Relaxed structures: Nb(110) on Zr-ended SrZrO3(101) (orthorhombic perovskite structure)

The metal film is strained to fit the substrate, and the learned potential PET-MAD placed it. DFT then relaxed the substrate's upper half and the film's two nearest planes, with the rest of the film rigid.

The substrate's slab alone (24 O, 8 Sr and 8 Zr atoms), relaxed in r2SCAN+rVV10:
40
Lattice="0 8.1875 0 -8.2028 0 0 0 0 26.9092" pbc="T T F"
O -3.817 0.35 5.501
O -3.817 3.743 5.501
O -0.202 4.5 5.5
Sr -6.499 6.141 5.531
Sr -2.002 6.142 5.512
O -0.201 7.784 5.501
Sr -5.771 2.047 5.718
Sr -1.976 2.047 5.717
O -7.9 2.047 7.051
O -6.089 4.44 7.231
O -6.089 7.843 7.231
O -3.619 6.141 7.321
Zr -8.147 0.014 7.489
Zr -8.147 4.08 7.487
Zr -4.026 4.1 7.489
Zr -4.026 8.182 7.489
O -1.981 0.325 7.832
O -4.417 2.047 7.765
O -1.981 3.769 7.832
O -0.16 6.141 7.92
Sr -6.216 6.14 9.538
O -7.797 0.317 9.567
O -7.798 3.776 9.567
O -4.303 4.422 9.605
Sr -2.05 6.14 9.644
O -4.304 7.859 9.605
Sr -1.929 2.046 9.82
Sr -5.959 2.047 9.867
O -1.962 4.172 11.273
O -8.057 6.14 11.287
O -1.962 8.108 11.271
O -3.918 2.046 11.385
Zr -8.086 0.026 11.507
Zr -8.086 4.066 11.507
Zr -4.04 4.166 11.555
Zr -4.04 8.115 11.555
O -6.065 0.108 11.788
O -0.097 2.046 11.789
O -6.065 3.984 11.788
O -3.976 6.14 12.006

The strained film alone (36 Nb atoms), relaxed in r2SCAN+rVV10:
36
Lattice="0 8.1875 0 -8.2028 0 0 0 0 26.9092" pbc="T T F"
Nb -5.882 0.947 14.043
Nb -3.148 0.947 14.043
Nb -0.413 0.947 14.043
Nb -6.793 3.677 14.043
Nb -4.059 3.677 14.043
Nb -1.325 3.677 14.043
Nb -7.705 6.406 14.043
Nb -4.971 6.406 14.043
Nb -2.236 6.406 14.043
Nb -7.705 2.311 16.342
Nb -4.971 2.311 16.342
Nb -2.236 2.311 16.342
Nb -5.882 5.04 16.342
Nb -3.148 5.04 16.342
Nb -0.414 5.04 16.342
Nb -6.793 7.769 16.342
Nb -4.059 7.769 16.342
Nb -1.325 7.769 16.342
Nb -5.881 0.945 18.72
Nb -3.147 0.945 18.72
Nb -0.413 0.945 18.72
Nb -6.793 3.674 18.72
Nb -4.059 3.674 18.72
Nb -1.324 3.674 18.72
Nb -7.704 6.403 18.72
Nb -4.97 6.403 18.72
Nb -2.236 6.403 18.72
Nb -7.704 2.309 21.05
Nb -4.97 2.309 21.05
Nb -2.236 2.309 21.05
Nb -5.881 5.038 21.05
Nb -3.147 5.038 21.05
Nb -0.413 5.038 21.05
Nb -6.793 7.768 21.05
Nb -4.059 7.768 21.05
Nb -1.324 7.768 21.05
